Relaxed point defects in Ag2CdSiS4 (I-42m)

Each is one defect in a periodic cell, named by the atoms that it adds and removes. Nearby atoms may have rearranged, and its site needn't be the most stable one. Unless it was free, the lattice is the bulk crystal's, which may come from another functional.

Cr in place of one Ag atom (Ag11Cd6CrS24Si6, charge +5, atomic moments summing to 3.4 μB), loosely relaxed in r2SCAN:
48
Lattice="2.7742 -8.3226 -5.7882 -2.7742 8.3226 -5.7882 11.0968 0 0" pbc="T T T"
Cd 0.054 -0.056 -11.531
Cd 5.583 -0.017 -11.544
S 1.589 -1.684 -10.303
S 7.151 -1.6 -10.271
S 3.965 1.521 -10.249
S 9.641 1.675 -10.15
Ag 5.566 -2.791 -8.666
Ag 11.107 -2.841 -8.669
Ag 2.739 0.001 -8.651
Ag 8.362 -0.02 -8.717
Cr 0.002 2.778 -8.675
Ag 5.549 2.772 -8.695
S 6.716 1.153 -7.169
S 1.108 1.312 -7.22
S -1.106 4.235 -7.216
S 4.386 4.39 -7.166
S 12.362 -4.334 -7.072
S 4.29 -1.244 -7.089
S 9.884 -1.236 -7.125
S 6.704 -4.356 -7.01
Si 5.536 -5.628 -5.763
Si 11.114 -5.476 -5.764
Cd 8.294 -2.763 -5.756
Si 5.517 -0.018 -5.815
Si 11.016 0.018 -5.817
Cd 8.243 2.71 -5.832
Cd 2.859 2.83 -5.833
Si 0.088 5.526 -5.816
Si 5.586 5.56 -5.813
Cd 2.724 -2.723 -5.742
S 9.909 -4.303 -4.461
S 6.726 -1.178 -4.484
S 1.192 -1.093 -4.513
S 4.326 1.23 -4.52
S 9.853 1.235 -4.521
S 1.249 4.306 -4.522
S 6.776 4.312 -4.519
S 4.238 -4.451 -4.363
Ag 5.519 -2.761 -2.928
Ag 11.138 -2.781 -2.867
Ag 8.312 0.006 -2.877
Ag 2.773 0.063 -2.876
Ag 0.001 2.773 -2.91
Ag 5.548 2.772 -2.879
S 3.996 -1.546 -1.337
S 9.588 -1.539 -1.3
S 1.513 1.556 -1.284
S 7.172 1.576 -1.225

Cr in place of one Ag atom (Ag11Cd6CrS24Si6, charge +4, atomic moments summing to 1 μB), loosely relaxed in r2SCAN:
48
Lattice="2.7742 -8.3226 -5.7882 -2.7742 8.3226 -5.7882 11.0968 0 0" pbc="T T T"
Cd 5.571 -0.019 -11.547
S 1.59 -1.674 -10.303
S 7.148 -1.593 -10.276
S 3.961 1.523 -10.254
S 9.648 1.666 -10.184
Ag 5.558 -2.799 -8.666
Ag 11.105 -2.833 -8.658
Ag 8.386 -0.021 -8.726
Cr -0.001 2.778 -8.677
Ag 5.549 2.771 -8.683
Ag 2.732 0.009 -8.628
S 6.719 1.143 -7.175
S 1.114 1.322 -7.189
S -1.112 4.228 -7.185
S 4.383 4.4 -7.174
S 12.347 -4.341 -7.077
S 4.295 -1.24 -7.09
S 9.89 -1.225 -7.118
S 6.711 -4.351 -7.013
Si 5.54 -5.617 -5.763
Si 11.11 -5.489 -5.765
Cd 8.305 -2.762 -5.758
Cd 2.716 -2.722 -5.757
Si 5.52 -0.018 -5.811
Si 11.025 0.026 -5.804
Cd 8.235 2.712 -5.84
Cd 2.867 2.829 -5.84
Si 0.079 5.518 -5.802
Si 5.582 5.561 -5.81
Cd -2.71 8.263 -5.759
S 9.914 -4.307 -4.467
S 6.73 -1.184 -4.488
S 1.191 -1.104 -4.515
S 4.334 1.23 -4.526
S 9.849 1.242 -4.525
S 1.255 4.299 -4.524
S 6.77 4.313 -4.526
S 4.229 -4.446 -4.396
Ag 5.494 -2.759 -2.941
Ag 8.324 0.018 -2.877
Ag 2.775 0.054 -2.868
Ag 0.001 2.772 -2.889
Ag 5.548 2.775 -2.862
Ag 11.145 -2.789 -2.845
S 3.988 -1.557 -1.331
S 9.583 -1.544 -1.303
S 1.527 1.561 -1.289
S 7.162 1.571 -1.229

Cr in place of one Ag atom (Ag31Cd16CrS64Si16, charge +1, atomic moments summing to 3.3 μB), relaxed in r2SCAN:
128
Lattice="11.0968 11.0968 0 -11.0968 11.0968 0 0 11.0968 11.5764" pbc="T T T"
Si -2.707 2.795 0.016
Si 2.704 2.757 0.012
Si -2.794 8.337 0.015
Cd -5.582 11.111 0.019
Cd 5.548 11.094 0.025
Si -2.788 13.87 0.004
Si 2.784 13.869 0.006
Cd -5.551 16.644 0.017
Cd 5.572 16.628 0.02
Si -2.775 19.41 0
Si 2.786 19.404 0.012
S 1.422 3.99 1.31
S -1.609 7.14 1.34
S 3.964 7.113 1.3
S -4.004 9.539 1.299
S 1.572 9.527 1.289
S 7.14 9.531 1.305
S -7.181 12.689 1.319
S -1.579 12.667 1.293
S 3.986 12.665 1.304
S 9.674 12.651 1.309
S -3.981 15.081 1.302
S 1.58 15.074 1.295
S 7.181 15.055 1.321
S -1.563 18.216 1.289
S 4.001 18.205 1.297
S 1.603 20.602 1.334
Cr 0.01 2.758 2.825
Ag 2.73 5.547 2.856
Ag 0.011 8.343 2.896
Ag 5.549 8.336 2.885
Ag -2.777 11.109 2.894
Ag 2.764 11.11 2.899
Ag 8.357 11.126 2.861
Ag -5.544 13.89 2.884
Ag 0 13.882 2.894
Ag 5.548 13.882 2.889
Ag -2.773 16.664 2.898
Ag 2.766 16.666 2.894
Ag -0.009 19.425 2.901
Ag 5.54 19.442 2.926
Ag 8.375 16.578 2.964
Ag 2.693 22.301 2.952
S 10.055 15.37 4.43
S 1.035 23.463 4.45
S 1.243 6.778 4.504
S -1.202 9.895 4.491
S 4.357 9.906 4.49
S -4.364 12.3 4.482
S 1.2 12.299 4.501
S 6.77 12.297 4.478
S -6.777 15.445 4.476
S -1.212 15.442 4.498
S 4.349 15.443 4.481
S -4.368 17.834 4.491
S 1.191 17.846 4.495
S 6.774 17.831 4.464
S -1.252 20.962 4.506
S 4.296 21.022 4.463
Cd -2.778 8.336 5.763
Si -5.571 11.102 5.769
Si 0 11.095 5.794
Cd -8.321 13.87 5.781
Cd -2.783 13.869 5.785
Cd 2.779 13.871 5.783
Cd 8.326 13.875 5.773
Si -5.564 16.631 5.79
Si -0.006 16.64 5.794
Si 5.563 16.639 5.768
Si -11.023 16.653 5.79
Cd -2.813 19.379 5.815
Cd 2.772 19.406 5.765
Cd -8.287 19.454 5.819
Si -5.534 22.202 5.787
Si -0.082 22.174 5.802
S 9.881 17.802 7.032
S 1.217 21.034 7.041
S 1.197 9.89 7.1
S -1.212 12.296 7.081
S 4.364 12.318 7.08
S -4.359 15.425 7.086
S 1.212 15.441 7.081
S 6.774 15.444 7.071
S -6.747 17.843 7.093
S -1.196 17.85 7.097
S 4.367 17.854 7.057
S -4.347 20.991 7.09
S 6.728 20.987 7.058
S -1.242 23.395 7.105
S 4.33 23.402 7.078
S 1.24 26.539 7.103
Ag -2.8 11.105 8.654
Ag 2.802 11.114 8.668
Ag -0.006 13.881 8.659
Ag 5.508 13.937 8.701
Ag -8.282 16.66 8.727
Ag -2.798 16.665 8.672
Ag 2.791 16.673 8.651
Ag -5.55 19.43 8.701
Ag 5.543 19.431 8.68
Ag 11.08 19.386 8.653
Ag -0.004 19.479 8.654
Ag -2.824 22.208 8.727
Ag 2.773 22.209 8.705
Ag 5.592 24.923 8.714
Ag -0.004 24.98 8.682
Ag -2.769 27.76 8.704
S 1.577 18.241 10.249
S 9.507 20.601 10.249
S 1.537 12.649 10.279
S -1.546 15.093 10.279
S 3.898 15.094 10.337
S -3.98 18.21 10.297
S 7.103 18.216 10.286
S -7.13 20.628 10.292
S -1.584 20.623 10.289
S 3.987 20.626 10.285
S 7.191 23.742 10.348
S -4.032 23.789 10.296
S 1.569 23.773 10.286
S 4.019 26.147 10.293
S -1.58 26.162 10.283
S 1.567 29.315 10.288
Cd -0.062 16.776 11.531
Cd 0.053 33.162 11.528
Si 2.774 19.427 11.573
Cd -0.005 22.199 11.574
Cd 0.002 27.732 11.573

Cr in place of one Ag atom (Ag31Cd16CrS64Si16, atomic moments summing to 3.8 μB), relaxed in r2SCAN:
128
Lattice="11.0968 11.0968 0 -11.0968 11.0968 0 0 11.0968 11.5764" pbc="T T T"
Si -2.763 2.782 0
Cd -5.546 5.549 0.002
Cd -0.006 5.547 0.004
Cd 5.544 5.55 0.004
Si -8.317 8.32 0.003
Si -2.776 8.322 0.001
Si 2.772 8.317 0.001
Cd -5.549 11.098 0.003
Cd 5.55 11.092 0.002
Si -8.334 13.856 0.003
Si -2.773 19.419 0.002
Cd 0.005 22.189 0.005
S 1.517 3.925 1.311
S -1.573 7.12 1.299
S 3.964 7.105 1.301
S -3.979 9.525 1.296
S 1.57 9.526 1.29
S 7.135 9.538 1.299
S -7.121 12.662 1.298
S -1.571 12.667 1.292
S 3.98 12.664 1.293
S 9.584 12.721 1.313
S -3.976 15.076 1.291
S 1.576 15.073 1.292
S 7.125 15.076 1.294
S -1.566 18.214 1.294
S 3.986 18.215 1.298
S 1.581 20.622 1.299
Cr -0.007 2.795 2.895
Ag -2.727 5.511 2.903
Ag 2.714 5.526 2.874
Ag -0.002 8.333 2.894
Ag 5.55 8.326 2.876
Ag -2.779 11.105 2.892
Ag 2.77 11.102 2.891
Ag -5.55 13.881 2.891
Ag 0.002 13.876 2.89
Ag 5.552 13.872 2.889
Ag -2.774 16.649 2.892
Ag 2.777 16.648 2.892
Ag 0.006 19.42 2.893
Ag 5.551 19.425 2.908
Ag -2.717 22.228 2.874
Ag 2.724 22.247 2.914
S 1.203 6.759 4.499
S -1.209 9.895 4.493
S 4.346 9.889 4.484
S -4.351 12.305 4.49
S 1.2 12.3 4.494
S 6.757 12.29 4.48
S -1.203 15.44 4.492
S 4.348 15.435 4.487
S 9.94 15.391 4.478
S -6.761 15.451 4.479
S -4.35 17.85 4.487
S 1.206 17.844 4.494
S 6.767 17.834 4.483
S -1.208 20.98 4.495
S 4.327 21.003 4.48
S 1.141 23.456 4.471
Cd -2.777 8.321 5.781
Cd 2.779 8.331 5.787
Si -5.557 11.099 5.778
Si -0.002 11.096 5.787
Si 5.553 11.09 5.777
Cd -8.328 13.88 5.769
Cd -2.776 13.873 5.783
Cd 2.777 13.87 5.782
Cd 8.323 13.863 5.773
Si -11.086 16.637 5.786
Si -5.554 16.647 5.779
Si 0.003 16.641 5.787
Si 5.556 16.639 5.778
Cd -2.778 19.41 5.787
Cd 2.777 19.421 5.78
Si -0.013 22.2 5.781
S 1.202 9.894 7.084
S -1.206 12.301 7.079
S 4.358 12.303 7.07
S -4.354 15.437 7.074
S 1.21 15.438 7.081
S 6.761 15.436 7.073
S -1.197 17.847 7.082
S 4.356 17.85 7.068
S 9.89 17.836 7.072
S -6.75 17.852 7.078
S -4.344 20.985 7.078
S 1.212 21.005 7.067
S 6.743 20.987 7.07
S -1.211 23.395 7.086
S 4.337 23.404 7.068
S 1.214 26.541 7.09
Ag -2.78 11.096 8.674
Ag 2.789 11.101 8.673
Ag 0 13.874 8.679
Ag 5.54 13.888 8.683
Ag -8.312 16.654 8.689
Ag -2.783 16.653 8.672
Ag 2.785 16.655 8.676
Ag 8.317 16.652 8.684
Ag -5.55 19.424 8.682
Ag 0.007 19.432 8.676
Ag 5.546 19.422 8.678
Ag 11.088 19.42 8.679
Ag -2.783 22.197 8.686
Ag 2.783 22.198 8.682
Ag -0.001 24.972 8.679
Ag 5.55 24.961 8.682
S 1.569 12.655 10.274
S -1.573 15.083 10.271
S 3.961 15.079 10.298
S -3.98 18.214 10.283
S 1.569 18.208 10.282
S 7.112 18.218 10.288
S -7.118 20.623 10.285
S -1.573 20.622 10.283
S 3.979 20.617 10.287
S 9.523 20.628 10.285
S -3.987 23.767 10.282
S 1.571 23.762 10.28
S 7.13 23.757 10.293
S -1.572 26.172 10.281
S 3.984 26.169 10.285
S 1.57 29.315 10.284
Cd -0.001 22.196 11.573
Si -2.776 24.967 11.574
Si 2.777 24.965 11.574
Cd 0.002 27.74 11.574

Cr in place of one Ag atom (Ag31Cd16CrS64Si16, charge +2, atomic moments summing to 2.6 μB), relaxed in r2SCAN:
128
Lattice="11.0968 11.0968 0 -11.0968 11.0968 0 0 11.0968 11.5764" pbc="T T T"
Si -2.732 2.853 0.007
Si -2.787 8.327 0.006
Si 2.767 8.32 0.003
Cd -0.006 11.098 -0.001
Cd 5.535 11.093 0.027
Cd -5.534 16.639 0.023
Cd 0.007 16.636 -0.001
Si -2.766 19.414 0.004
Si 2.786 19.406 0.004
S 1.431 3.875 1.34
S -1.6 7.128 1.336
S 3.954 7.09 1.308
S -3.987 9.524 1.303
S 1.571 9.521 1.291
S 7.145 9.544 1.308
S -7.144 12.645 1.311
S -1.574 12.665 1.288
S 3.983 12.666 1.3
S -3.973 15.073 1.299
S 1.582 15.071 1.289
S 7.149 15.091 1.315
S -1.562 18.216 1.292
S 3.993 18.21 1.299
S 1.604 20.605 1.334
S 9.686 12.764 1.355
Ag 2.672 5.519 2.804
Ag 8.406 11.14 2.805
Ag 5.548 8.328 2.865
Ag 0.005 8.352 2.896
Ag -2.773 11.114 2.889
Ag 2.759 11.116 2.893
Cr -11.077 13.874 2.907
Ag -5.54 13.882 2.88
Ag 0 13.881 2.887
Ag 5.541 13.885 2.886
Ag -2.764 16.65 2.894
Ag 2.769 16.653 2.888
Ag -0.002 19.408 2.902
Ag 5.549 19.425 2.921
Ag 8.367 16.589 2.971
Ag 2.734 22.257 2.969
S 6.747 12.259 4.439
S 9.978 15.299 4.446
S -6.755 15.477 4.44
S 1.113 23.518 4.437
S 1.213 6.728 4.475
S -1.211 9.89 4.487
S 4.337 9.882 4.476
S -4.357 12.301 4.484
S 1.194 12.295 4.493
S -1.202 15.443 4.494
S 4.348 15.44 4.485
S 1.205 17.845 4.489
S 6.775 17.827 4.479
S -4.345 17.851 4.48
S -1.225 21.007 4.473
S 4.318 21.004 4.478
Cd -2.773 8.334 5.769
Si -5.55 11.101 5.777
Si -0.004 11.09 5.785
Si 5.544 11.083 5.768
Cd 8.214 13.818 5.809
Cd -8.222 13.913 5.802
Cd -2.773 13.872 5.778
Cd 2.771 13.865 5.775
Si -11.025 16.608 5.785
Si -5.546 16.649 5.772
Si 0.002 16.644 5.786
Si 5.55 16.636 5.779
Cd -8.31 19.425 5.79
Cd -2.788 19.406 5.791
Cd 2.771 19.402 5.769
Si -0.08 22.22 5.785
S 9.885 17.772 7.015
S 1.22 21.067 7.01
S 1.187 9.864 7.079
S -1.207 12.296 7.075
S 4.357 12.304 7.065
S -4.354 15.431 7.071
S 1.212 15.441 7.075
S 6.751 15.449 7.098
S -6.752 17.842 7.072
S -1.178 17.877 7.08
S 4.36 17.854 7.068
S -4.342 20.991 7.071
S 6.742 20.985 7.07
S -1.24 23.421 7.092
S 4.351 23.391 7.096
S 1.244 26.507 7.09
Ag 2.796 11.079 8.641
Ag -2.793 16.691 8.636
Ag 11.073 19.378 8.646
Ag 0.024 19.488 8.646
Ag -2.786 11.115 8.66
Ag -0.005 13.882 8.656
Ag 5.494 13.907 8.706
Ag -8.283 16.66 8.709
Ag 2.789 16.65 8.656
Ag -5.551 19.43 8.675
Ag 5.546 19.431 8.677
Ag -2.812 22.197 8.711
Ag 2.772 22.197 8.704
Ag 5.609 24.936 8.716
Ag -0.001 24.977 8.701
Ag -2.768 27.766 8.704
S 1.542 12.626 10.259
S -1.549 15.114 10.262
S 3.901 15.08 10.349
S -3.979 18.214 10.281
S 1.575 18.221 10.257
S 7.105 18.225 10.293
S -7.125 20.62 10.281
S -1.574 20.617 10.285
S 3.985 20.611 10.292
S 9.517 20.614 10.259
S -4.015 23.782 10.282
S 1.571 23.761 10.285
S 4.01 26.145 10.277
S -1.577 26.17 10.282
S 1.568 29.313 10.283
S 7.203 23.75 10.361
Cd -0.051 16.751 11.544
Cd 0.052 33.181 11.547
Cd -5.552 16.653 11.567
Cd -5.544 22.176 11.572
Si -8.353 24.883 11.57
Si -2.78 24.964 11.574
Si 2.782 24.964 11.575

Fe in place of one Ag atom (Ag11Cd6FeS24Si6, charge +3, atomic moments summing to 2.2 μB), relaxed in r2SCAN:
48
Lattice="2.7742 -8.3226 -5.7882 -2.7742 8.3226 -5.7882 11.0968 0 0" pbc="T T T"
Cd 0.02 -0.035 -11.515
Cd 5.568 -0.007 -11.541
S 1.583 -1.675 -10.31
S 7.135 -1.594 -10.267
S 3.963 1.538 -10.247
S 9.626 1.652 -10.172
Ag 5.552 -2.806 -8.681
Ag 11.098 -2.837 -8.678
Ag 2.752 -0.034 -8.676
Ag 8.375 -0.016 -8.717
Fe 0.002 2.771 -8.685
Ag 5.55 2.771 -8.683
S 1.126 1.29 -7.216
S -1.121 4.253 -7.217
S 12.346 -4.335 -7.063
S 4.315 -1.243 -7.08
S 9.887 -1.234 -7.109
S 6.742 1.166 -7.139
S 4.361 4.378 -7.138
S 6.708 -4.343 -7.014
Cd 2.815 2.773 -5.852
Cd 8.288 2.77 -5.851
Cd 8.309 -2.773 -5.751
Si 5.534 -0.018 -5.808
Si 11.054 0.038 -5.839
Si 0.049 5.505 -5.839
Si 5.57 5.56 -5.806
Si 5.524 -5.593 -5.749
Si 11.125 -5.51 -5.75
Cd 2.76 -2.745 -5.728
S 9.914 -4.318 -4.457
S 6.742 -1.185 -4.478
S 1.199 -1.102 -4.522
S 4.35 1.23 -4.513
S 9.864 1.233 -4.528
S 1.24 4.31 -4.53
S 6.753 4.312 -4.512
S 4.249 -4.432 -4.384
Ag 5.504 -2.766 -2.931
Ag 11.126 -2.744 -2.888
Ag 8.326 0.025 -2.891
Ag 2.78 0.059 -2.889
Ag 0.001 2.773 -2.914
Ag 5.546 2.774 -2.844
S 3.991 -1.548 -1.323
S 9.563 -1.538 -1.291
S 1.528 1.556 -1.276
S 7.165 1.566 -1.229

Fe in place of one Ag atom (Ag11Cd6FeS24Si6, charge -1, atomic moments summing to 2.2 μB), loosely relaxed in r2SCAN:
48
Lattice="2.7742 -8.3226 -5.7882 -2.7742 8.3226 -5.7882 11.0968 0 0" pbc="T T T"
Cd 5.563 -0.014 -11.559
Cd 11.075 0.011 -11.453
S 1.563 -1.664 -10.341
S 7.135 -1.596 -10.273
S 3.954 1.519 -10.255
S 9.616 1.675 -10.131
Ag 5.546 -2.795 -8.669
Ag 11.118 -2.837 -8.683
Ag 2.713 -0.071 -8.657
Ag 8.354 -0.007 -8.705
Fe 0.005 2.774 -8.704
Ag 5.547 2.772 -8.723
S 1.112 1.311 -7.27
S -1.103 4.235 -7.271
S 4.317 -1.237 -7.054
S 9.907 -1.23 -7.115
S 6.73 1.174 -7.118
S 4.373 4.371 -7.115
S 6.695 -4.372 -7.013
S 12.369 -4.335 -7.041
Si 11.074 0.054 -5.861
Cd 2.765 2.747 -5.888
Cd 8.339 2.796 -5.888
Si 0.03 5.488 -5.86
Cd 8.314 -2.767 -5.775
Si 5.532 0.003 -5.792
Si 5.571 5.54 -5.789
Si 5.497 -5.596 -5.727
Si 11.153 -5.507 -5.727
Cd 2.801 -2.791 -5.663
S 1.216 -1.118 -4.551
S 9.92 -4.301 -4.467
S 6.743 -1.184 -4.488
S 4.334 1.242 -4.525
S 9.852 1.223 -4.542
S 1.251 4.319 -4.541
S 6.77 4.299 -4.523
S 4.263 -4.452 -4.343
Ag 5.528 -2.769 -2.914
Ag 11.158 -2.712 -2.867
Ag 8.332 0.016 -2.884
Ag 2.758 0.06 -2.897
Ag -0.002 2.772 -2.949
Ag 5.549 2.772 -2.839
S 3.969 -1.549 -1.326
S 9.558 -1.542 -1.265
S 1.506 1.557 -1.253
S 7.181 1.591 -1.225

Fe in place of one Ag atom (Ag11Cd6FeS24Si6, atomic moments summing to 2.8 μB), relaxed in r2SCAN:
48
Lattice="2.7742 -8.3226 -5.7882 -2.7742 8.3226 -5.7882 11.0968 0 0" pbc="T T T"
Cd 5.552 -0.013 -11.554
Cd 11.081 0.014 -11.492
S 1.566 -1.656 -10.331
S 7.125 -1.594 -10.274
S 3.962 1.531 -10.248
S 9.614 1.667 -10.141
Ag 5.536 -2.808 -8.682
Ag 11.099 -2.831 -8.686
Ag 2.736 -0.069 -8.671
Ag 8.356 -0.014 -8.729
Fe 0.002 2.772 -8.685
Ag 5.549 2.773 -8.694
S 1.111 1.27 -7.239
S -1.104 4.275 -7.239
S 4.331 -1.234 -7.058
S 9.889 -1.229 -7.103
S 6.75 1.175 -7.116
S 4.352 4.371 -7.115
S 6.71 -4.346 -7.005
S 12.337 -4.338 -7.049
Cd 2.772 2.737 -5.894
Cd 8.333 2.807 -5.894
Cd 8.325 -2.766 -5.766
Si 5.546 0.003 -5.796
Si 11.073 0.037 -5.847
Si 0.031 5.507 -5.845
Si 5.559 5.54 -5.795
Si 5.511 -5.585 -5.729
Si 11.139 -5.519 -5.729
Cd 2.797 -2.792 -5.707
S 9.912 -4.313 -4.462
S 6.753 -1.185 -4.484
S 1.212 -1.125 -4.544
S 4.348 1.238 -4.521
S 9.869 1.237 -4.548
S 1.235 4.306 -4.547
S 6.756 4.304 -4.519
S 4.26 -4.447 -4.355
Ag 5.519 -2.768 -2.943
Ag 11.137 -2.716 -2.885
Ag 8.346 0.027 -2.893
Ag 2.777 0.051 -2.901
Ag 0.001 2.772 -2.913
Ag 5.547 2.773 -2.827
S 3.987 -1.551 -1.315
S 9.549 -1.546 -1.268
S 1.54 1.559 -1.262
S 7.166 1.567 -1.22

Fe in place of one Ag atom (Ag11Cd6FeS24Si6, charge +2, atomic moments summing to 4.5 μB), relaxed in r2SCAN:
48
Lattice="2.7742 -8.3226 -5.7882 -2.7742 8.3226 -5.7882 11.0968 0 0" pbc="T T T"
Cd 5.572 -0.012 -11.556
S 1.587 -1.695 -10.327
S 7.147 -1.576 -10.276
S 3.973 1.529 -10.238
S 9.642 1.681 -10.139
Ag 5.546 -2.797 -8.697
Ag 11.108 -2.839 -8.674
Ag 2.746 -0.044 -8.677
Ag 8.38 -0.019 -8.73
Fe 0.001 2.771 -8.676
Ag 5.549 2.773 -8.673
S 1.104 1.29 -7.234
S -1.099 4.253 -7.234
S 4.314 -1.237 -7.079
S 9.887 -1.24 -7.116
S 6.735 1.146 -7.14
S 4.367 4.398 -7.139
S 6.683 -4.351 -6.999
S 12.358 -4.34 -7.042
Cd 8.304 -2.768 -5.766
Cd 2.74 -2.723 -5.755
Si 5.531 -0.006 -5.799
Si 11.005 0.022 -5.829
Cd 2.868 2.791 -5.848
Cd 8.234 2.751 -5.848
Si 0.097 5.521 -5.828
Si 5.572 5.549 -5.798
Cd -2.735 8.267 -5.754
Si 5.535 -5.633 -5.744
Si 11.115 -5.47 -5.743
S 6.73 -1.202 -4.487
S 1.195 -1.081 -4.539
S 4.347 1.227 -4.507
S 9.854 1.263 -4.549
S 1.249 4.28 -4.548
S 6.755 4.315 -4.507
S 4.232 -4.463 -4.352
S 9.903 -4.308 -4.449
Ag 5.498 -2.765 -2.945
Ag 11.134 -2.733 -2.889
Ag 8.336 0.017 -2.908
Ag 2.769 0.062 -2.883
Ag 0 2.773 -2.91
Ag 5.549 2.772 -2.814
S 3.99 -1.543 -1.329
S 9.564 -1.544 -1.289
S 1.516 1.562 -1.255
S 7.193 1.571 -1.212

Fe in place of one Ag atom (Ag31Cd16FeS64Si16, charge +1, atomic moments summing to 3.7 μB), relaxed in r2SCAN:
128
Lattice="11.0968 11.0968 0 -11.0968 11.0968 0 0 11.0968 11.5764" pbc="T T T"
Si -2.739 2.828 0.038
Cd 0.001 5.602 0.023
Cd 5.535 11.095 -0.001
Si -8.356 13.812 0.041
Cd 0.002 22.134 0.021
S -1.576 7.139 1.314
S 3.973 7.107 1.284
S -3.98 9.528 1.291
S 1.577 9.531 1.281
S 7.129 9.534 1.285
S -7.126 12.642 1.318
S -1.572 12.668 1.283
S 3.979 12.665 1.284
S -3.973 15.073 1.282
S 1.575 15.068 1.283
S 7.132 15.095 1.317
S -1.57 18.206 1.284
S 3.984 18.208 1.291
S 1.58 20.596 1.313
S 1.46 3.881 1.398
S 9.643 12.757 1.392
Ag 2.738 5.55 2.839
Ag 8.354 11.114 2.839
Ag -5.549 8.329 2.898
Ag 5.55 8.328 2.876
Ag 0.005 8.365 2.891
Ag -2.77 11.107 2.885
Ag 2.766 11.113 2.889
Ag -5.528 13.874 2.881
Ag 0 13.877 2.887
Ag 5.532 13.883 2.881
Ag -2.771 16.641 2.89
Ag 2.766 16.647 2.885
Ag 8.348 16.648 2.928
Ag -0.002 19.395 2.897
Ag 2.745 22.203 2.925
Fe 0.001 24.963 2.894
S 9.982 15.333 4.38
S -6.743 15.458 4.449
S 1.112 23.498 4.384
S 1.217 6.752 4.461
S -1.21 9.897 4.497
S 4.338 9.889 4.479
S -4.347 12.295 4.487
S 1.196 12.296 4.493
S 6.738 12.28 4.45
S -1.201 15.441 4.493
S 4.342 15.443 4.486
S -4.343 17.847 4.481
S 1.206 17.839 4.497
S 6.762 17.842 4.491
S -1.224 20.989 4.462
S 4.328 20.993 4.49
Cd -8.261 13.869 5.743
Cd 8.262 13.868 5.743
Si -11.037 16.607 5.738
Si -0.061 22.224 5.74
Cd -2.771 8.331 5.781
Cd 2.784 8.333 5.791
Si -5.548 11.096 5.78
Si -0.001 11.095 5.792
Si 5.543 11.09 5.774
Cd -2.77 13.871 5.779
Cd 2.769 13.867 5.778
Si -5.544 16.644 5.775
Si 0.001 16.64 5.792
Si 5.547 16.639 5.78
Cd -2.784 19.404 5.79
Cd 2.77 19.406 5.781
S 9.893 17.766 7.002
S 1.209 21.068 7.003
S -1.233 23.429 7.041
S 1.235 26.5 7.041
S 1.193 9.876 7.086
S -1.202 12.304 7.083
S 4.35 12.303 7.072
S -4.345 15.434 7.074
S 1.206 15.432 7.084
S 6.756 15.434 7.075
S -6.753 17.84 7.07
S 4.351 17.841 7.081
S -1.187 17.863 7.085
S -4.342 20.992 7.07
S 6.75 20.993 7.081
S 4.345 23.402 7.074
Ag 11.064 19.38 8.649
Ag -2.774 11.111 8.678
Ag 2.776 11.102 8.672
Ag -5.498 13.839 8.702
Ag -0.002 13.876 8.684
Ag 5.497 13.913 8.703
Ag -8.312 16.632 8.676
Ag 2.778 16.643 8.678
Ag 8.333 16.647 8.676
Ag -2.77 16.654 8.67
Ag -5.55 19.423 8.673
Ag 5.547 19.425 8.675
Ag 0.029 19.473 8.65
Ag -2.785 22.216 8.676
Ag 2.77 22.205 8.676
Ag -0.002 24.973 8.667
S 1.54 12.639 10.308
S -1.542 15.1 10.307
S -3.973 18.213 10.277
S 1.564 18.213 10.272
S 7.122 18.215 10.269
S -7.127 20.619 10.277
S -1.573 20.628 10.27
S 3.973 20.618 10.269
S 9.529 20.62 10.273
S -4.004 23.776 10.27
S 1.566 23.768 10.269
S -1.57 26.163 10.27
S 4.001 26.154 10.271
S 1.569 29.304 10.268
S 3.899 15.075 10.356
S 7.194 23.758 10.354
Cd -5.551 16.652 11.564
Si -2.777 19.427 11.57
Si 2.771 19.42 11.567
Cd -5.545 22.182 11.564
Cd -0.003 22.201 11.566
Si -2.777 24.963 11.563
Si 2.778 24.966 11.563
Cd -5.534 27.74 11.575
Cd 0.004 27.731 11.566
Si -2.769 30.509 11.569
Si 2.778 30.501 11.569
